Relaxed surfaces of Hf3CoAl2C (Fd-3m)

Miller indices refer to the conventional cell with roughly a = 11.9 Å. A slab's termination, or an adsorbate's site, needn't be the most stable one. Unless it was free, the lattice is the bulk crystal's, which may come from another functional.

A (111) slab (16 Al, 8 C, 8 Co and 24 Hf atoms), relaxed in r2SCAN with the first 28 atoms held:
56
Lattice="8.4405 0 0 -4.2202 7.3097 0 0 0 27.2513" pbc="T T F"
Al -0.74 2.009 6.321
Al 4.96 2.009 6.321
Al 2.11 6.946 6.321
Hf 2.11 1.68 6.544
Hf 0.4 4.642 6.544
Hf 3.82 4.642 6.544
Al -2.11 6.091 6.862
C 2.11 3.655 7.509
Co -2.11 3.675 7.65
Co -4.203 7.3 7.65
Co -0.017 7.3 7.65
Al 6.33 1.218 8.445
Hf 0.466 2.706 8.911
Hf 3.754 2.706 8.911
Hf 2.11 5.553 8.911
Al 2.11 0.327 9.074
Al -0.772 5.319 9.074
Al 4.992 5.319 9.074
Hf 4.654 0.25 10.595
Hf 8.007 0.25 10.595
Hf 6.33 3.154 10.595
C 0 2.437 11.102
C 4.22 2.437 11.102
Co -2.11 6.091 11.102
C 2.11 6.091 11.102
Hf 2.11 1.719 11.61
Hf 0.434 4.623 11.61
Hf 3.786 4.623 11.61
Al -2.11 4.552 13.161
Al -3.443 6.861 13.161
Al -0.777 6.861 13.161
Hf -0.44 2.183 13.31
Hf 4.66 2.183 13.31
Hf 2.11 6.599 13.31
Al 2.11 3.655 13.775
C 6.33 1.218 14.516
Co 2.11 1.219 14.575
Co 0 4.873 14.575
Co 4.22 4.873 14.575
Al -2.11 6.091 15.379
Hf 4.699 0.276 15.781
Hf 7.962 0.276 15.781
Hf 6.33 3.102 15.781
Al 0.757 2.874 15.959
Al 3.463 2.874 15.959
Al 2.11 5.217 15.959
Hf 2.11 0.727 17.509
Hf -0.425 5.119 17.509
Hf 4.646 5.119 17.509
Co 2.11 3.655 17.907
C -2.11 3.67 18.038
C -4.207 7.302 18.038
C -0.013 7.302 18.038
Hf -0.51 2.142 18.404
Hf 4.73 2.142 18.404
Hf 2.11 6.68 18.404

A (111) slab (16 Al, 8 C, 8 Co and 24 Hf atoms), relaxed in r2SCAN with the first 28 atoms held:
56
Lattice="8.4405 0 0 -4.2202 7.3097 0 0 0 27.2513" pbc="T T F"
Hf -0.509 2.143 6.345
Hf 4.729 2.143 6.345
Hf 2.11 6.679 6.345
C -2.11 3.67 6.709
C -4.207 7.302 6.709
C -0.014 7.302 6.709
Co 2.11 3.655 6.848
Hf 2.11 0.725 7.24
Hf -0.427 5.12 7.24
Hf 4.648 5.12 7.24
Al 0.758 2.874 8.79
Al 3.462 2.874 8.79
Al 2.11 5.216 8.79
Hf 4.694 0.273 8.965
Hf 7.967 0.273 8.965
Hf 6.33 3.108 8.965
Al -2.11 6.091 9.384
Co 2.11 1.218 10.203
C 6.33 1.218 10.203
Co 0 4.873 10.203
Co 4.22 4.873 10.203
Al 2.11 3.655 10.977
Hf -0.434 2.186 11.419
Hf 4.654 2.186 11.419
Hf 2.11 6.592 11.419
Al -2.11 4.55 11.61
Al -3.445 6.862 11.61
Al -0.775 6.862 11.61
Hf 2.11 1.738 13.153
Hf 0.45 4.613 13.153
Hf 3.77 4.613 13.153
C -0.014 2.428 13.635
C 4.234 2.428 13.635
C 2.11 6.108 13.635
Co -2.11 6.091 13.661
Hf 4.66 0.254 14.152
Hf 8 0.254 14.152
Hf 6.33 3.147 14.152
Al 2.11 0.327 15.676
Al -0.772 5.319 15.676
Al 4.992 5.319 15.676
Hf 0.467 2.706 15.834
Hf 3.753 2.706 15.834
Hf 2.11 5.552 15.834
Al 6.33 1.218 16.306
Co -2.11 3.676 17.108
Co -4.202 7.299 17.108
Co -0.018 7.299 17.108
C 2.11 3.655 17.237
Al -2.11 6.091 17.888
Hf 2.11 1.679 18.203
Hf 0.399 4.643 18.203
Hf 3.822 4.643 18.203
Al -0.739 2.01 18.428
Al 4.959 2.01 18.428
Al 2.11 6.945 18.428

A (111) slab with H added as an adsorbate (16 Al, 8 C, 8 Co, 1 H and 24 Hf atoms), relaxed in r2SCAN with the first 28 atoms held:
57
Lattice="8.4405 0 0 -4.2202 7.3097 0 0 0 27.2513" pbc="T T F"
Al -0.74 2.009 6.321
Al 4.96 2.009 6.321
Al 2.11 6.946 6.321
Hf 2.11 1.68 6.544
Hf 0.4 4.642 6.544
Hf 3.82 4.642 6.544
Al -2.11 6.091 6.862
C 2.11 3.655 7.509
Co -2.11 3.675 7.65
Co -4.203 7.3 7.65
Co -0.017 7.3 7.65
Al 6.33 1.218 8.445
Hf 0.466 2.706 8.911
Hf 3.754 2.706 8.911
Hf 2.11 5.553 8.911
Al 2.11 0.327 9.074
Al -0.772 5.319 9.074
Al 4.992 5.319 9.074
Hf 4.654 0.25 10.595
Hf 8.007 0.25 10.595
Hf 6.33 3.154 10.595
C 0 2.437 11.102
C 4.22 2.437 11.102
Co -2.11 6.091 11.102
C 2.11 6.091 11.102
Hf 2.11 1.719 11.61
Hf 0.434 4.623 11.61
Hf 3.786 4.623 11.61
Al -2.11 4.552 13.159
Al -3.444 6.861 13.159
Al -0.777 6.861 13.159
Hf -0.445 2.18 13.307
Hf 4.665 2.18 13.307
Hf 2.11 6.605 13.307
Al 2.11 3.655 13.776
C 6.33 1.218 14.53
Co 2.11 1.217 14.575
Co -0.001 4.874 14.575
Co 4.221 4.874 14.575
Al -2.11 6.091 15.373
Hf 4.699 0.276 15.784
Hf 7.961 0.277 15.784
Hf 6.33 3.102 15.784
Al 0.758 2.875 15.962
Al 3.462 2.874 15.962
Al 2.11 5.216 15.962
Hf 2.11 0.732 17.513
Hf -0.42 5.116 17.514
Hf 4.641 5.116 17.513
Co 2.11 3.655 17.898
C -2.11 3.67 18.032
C -4.207 7.302 18.032
C -0.013 7.302 18.032
Hf -0.501 2.147 18.408
Hf 4.722 2.147 18.408
Hf 2.11 6.67 18.408
H 6.331 1.218 19.405

A (111) slab with H added as an adsorbate (16 Al, 8 C, 8 Co, 1 H and 24 Hf atoms), relaxed in r2SCAN with the first 28 atoms held:
57
Lattice="8.4405 0 0 -4.2202 7.3097 0 0 0 27.2513" pbc="T T F"
Al -0.74 2.009 6.321
Al 4.96 2.009 6.321
Al 2.11 6.946 6.321
Hf 2.11 1.68 6.544
Hf 0.4 4.642 6.544
Hf 3.82 4.642 6.544
Al -2.11 6.091 6.862
C 2.11 3.655 7.509
Co -2.11 3.675 7.65
Co -4.203 7.3 7.65
Co -0.017 7.3 7.65
Al 6.33 1.218 8.445
Hf 0.466 2.706 8.911
Hf 3.754 2.706 8.911
Hf 2.11 5.553 8.911
Al 2.11 0.327 9.074
Al -0.772 5.319 9.074
Al 4.992 5.319 9.074
Hf 4.654 0.25 10.595
Hf 8.007 0.25 10.595
Hf 6.33 3.154 10.595
C 0 2.437 11.102
C 4.22 2.437 11.102
Co -2.11 6.091 11.102
C 2.11 6.091 11.102
Hf 2.11 1.719 11.61
Hf 0.434 4.623 11.61
Hf 3.786 4.623 11.61
Al -2.109 4.552 13.159
Al -3.442 6.861 13.16
Al -0.776 6.861 13.163
Hf -0.437 2.184 13.311
Hf 4.663 2.179 13.305
Hf 2.11 6.599 13.309
Al 2.107 3.656 13.779
C 6.337 1.219 14.514
Co 2.104 1.22 14.581
Co 0 4.868 14.583
Co 4.219 4.873 14.574
Al -2.105 6.088 15.374
Hf 4.707 0.28 15.78
Hf 7.964 0.279 15.775
Hf 6.331 3.104 15.775
Al 3.465 2.868 15.942
Al 0.765 2.881 15.989
Al 2.11 5.219 15.962
Hf 2.1 0.706 17.496
Hf -0.43 5.118 17.509
Hf 4.638 5.115 17.502
Co 2.167 3.682 17.95
C -2.107 3.666 18.025
C -0.027 7.305 18.042
C 4.227 7.294 18.04
Hf -0.532 2.126 18.412
Hf 4.713 2.147 18.39
Hf 2.091 6.696 18.401
H 3.492 3.949 18.898

A (111) slab with H added as an adsorbate (16 Al, 8 C, 8 Co, 1 H and 24 Hf atoms), relaxed in r2SCAN with the first 28 atoms held:
57
Lattice="8.4405 0 0 -4.2202 7.3097 0 0 0 27.2513" pbc="T T F"
Al -0.74 2.009 6.321
Al 4.96 2.009 6.321
Al 2.11 6.946 6.321
Hf 2.11 1.68 6.544
Hf 0.4 4.642 6.544
Hf 3.82 4.642 6.544
Al -2.11 6.091 6.862
C 2.11 3.655 7.509
Co -2.11 3.675 7.65
Co -4.203 7.3 7.65
Co -0.017 7.3 7.65
Al 6.33 1.218 8.445
Hf 0.466 2.706 8.911
Hf 3.754 2.706 8.911
Hf 2.11 5.553 8.911
Al 2.11 0.327 9.074
Al -0.772 5.319 9.074
Al 4.992 5.319 9.074
Hf 4.654 0.25 10.595
Hf 8.007 0.25 10.595
Hf 6.33 3.154 10.595
C 0 2.437 11.102
C 4.22 2.437 11.102
Co -2.11 6.091 11.102
C 2.11 6.091 11.102
Hf 2.11 1.719 11.61
Hf 0.434 4.623 11.61
Hf 3.786 4.623 11.61
Al -2.111 4.553 13.159
Al -3.445 6.862 13.164
Al -0.778 6.862 13.159
Hf -0.44 2.18 13.309
Hf 4.657 2.184 13.311
Hf 2.112 6.601 13.309
Al 2.113 3.653 13.78
C 6.325 1.221 14.517
Co 2.116 1.221 14.581
Co 0 4.873 14.574
Co 4.221 4.867 14.581
Al -2.118 6.096 15.372
Hf 4.697 0.278 15.776
Hf 7.951 0.283 15.788
Hf 6.328 3.103 15.776
Al 0.757 2.869 15.953
Al 3.456 2.878 15.992
Al 2.114 5.22 15.953
Hf 2.118 0.714 17.506
Hf -0.425 5.119 17.483
Hf 4.661 5.119 17.506
Co 2.051 3.689 17.95
C -2.101 3.666 18.034
C -4.202 7.299 18.047
C -0.005 7.296 18.034
Hf -0.49 2.141 18.403
Hf 4.762 2.124 18.411
Hf 2.121 6.663 18.403
H 0.925 4.339 18.937

A (111) slab with H added as an adsorbate (16 Al, 8 C, 8 Co, 1 H and 24 Hf atoms), relaxed in r2SCAN with the first 28 atoms held:
57
Lattice="8.4405 0 0 -4.2202 7.3097 0 0 0 27.2513" pbc="T T F"
Al -0.74 2.009 6.321
Al 4.96 2.009 6.321
Al 2.11 6.946 6.321
Hf 2.11 1.68 6.544
Hf 0.4 4.642 6.544
Hf 3.82 4.642 6.544
Al -2.11 6.091 6.862
C 2.11 3.655 7.509
Co -2.11 3.675 7.65
Co -4.203 7.3 7.65
Co -0.017 7.3 7.65
Al 6.33 1.218 8.445
Hf 0.466 2.706 8.911
Hf 3.754 2.706 8.911
Hf 2.11 5.553 8.911
Al 2.11 0.327 9.074
Al -0.772 5.319 9.074
Al 4.992 5.319 9.074
Hf 4.654 0.25 10.595
Hf 8.007 0.25 10.595
Hf 6.33 3.154 10.595
C 0 2.437 11.102
C 4.22 2.437 11.102
Co -2.11 6.091 11.102
C 2.11 6.091 11.102
Hf 2.11 1.719 11.61
Hf 0.434 4.623 11.61
Hf 3.786 4.623 11.61
Al -2.11 4.551 13.16
Al -3.444 6.862 13.16
Al -0.776 6.862 13.16
Hf -0.435 2.185 13.312
Hf 4.655 2.185 13.312
Hf 2.11 6.594 13.312
Al 2.11 3.655 13.781
C 6.33 1.218 14.511
Co 2.11 1.216 14.582
Co -0.002 4.874 14.582
Co 4.222 4.874 14.582
Al -2.11 6.091 15.367
Hf 4.702 0.278 15.778
Hf 7.958 0.278 15.778
Hf 6.33 3.098 15.778
Al 0.76 2.875 15.968
Al 3.46 2.875 15.968
Al 2.11 5.214 15.968
Hf 2.11 0.715 17.483
Hf -0.436 5.125 17.483
Hf 4.656 5.125 17.483
C -2.11 3.668 18.038
Co 2.11 3.655 17.972
C -4.209 7.303 18.038
C -0.012 7.303 18.038
Hf -0.503 2.146 18.409
Hf 4.724 2.146 18.409
Hf 2.11 6.673 18.409
H 2.11 3.655 19.499
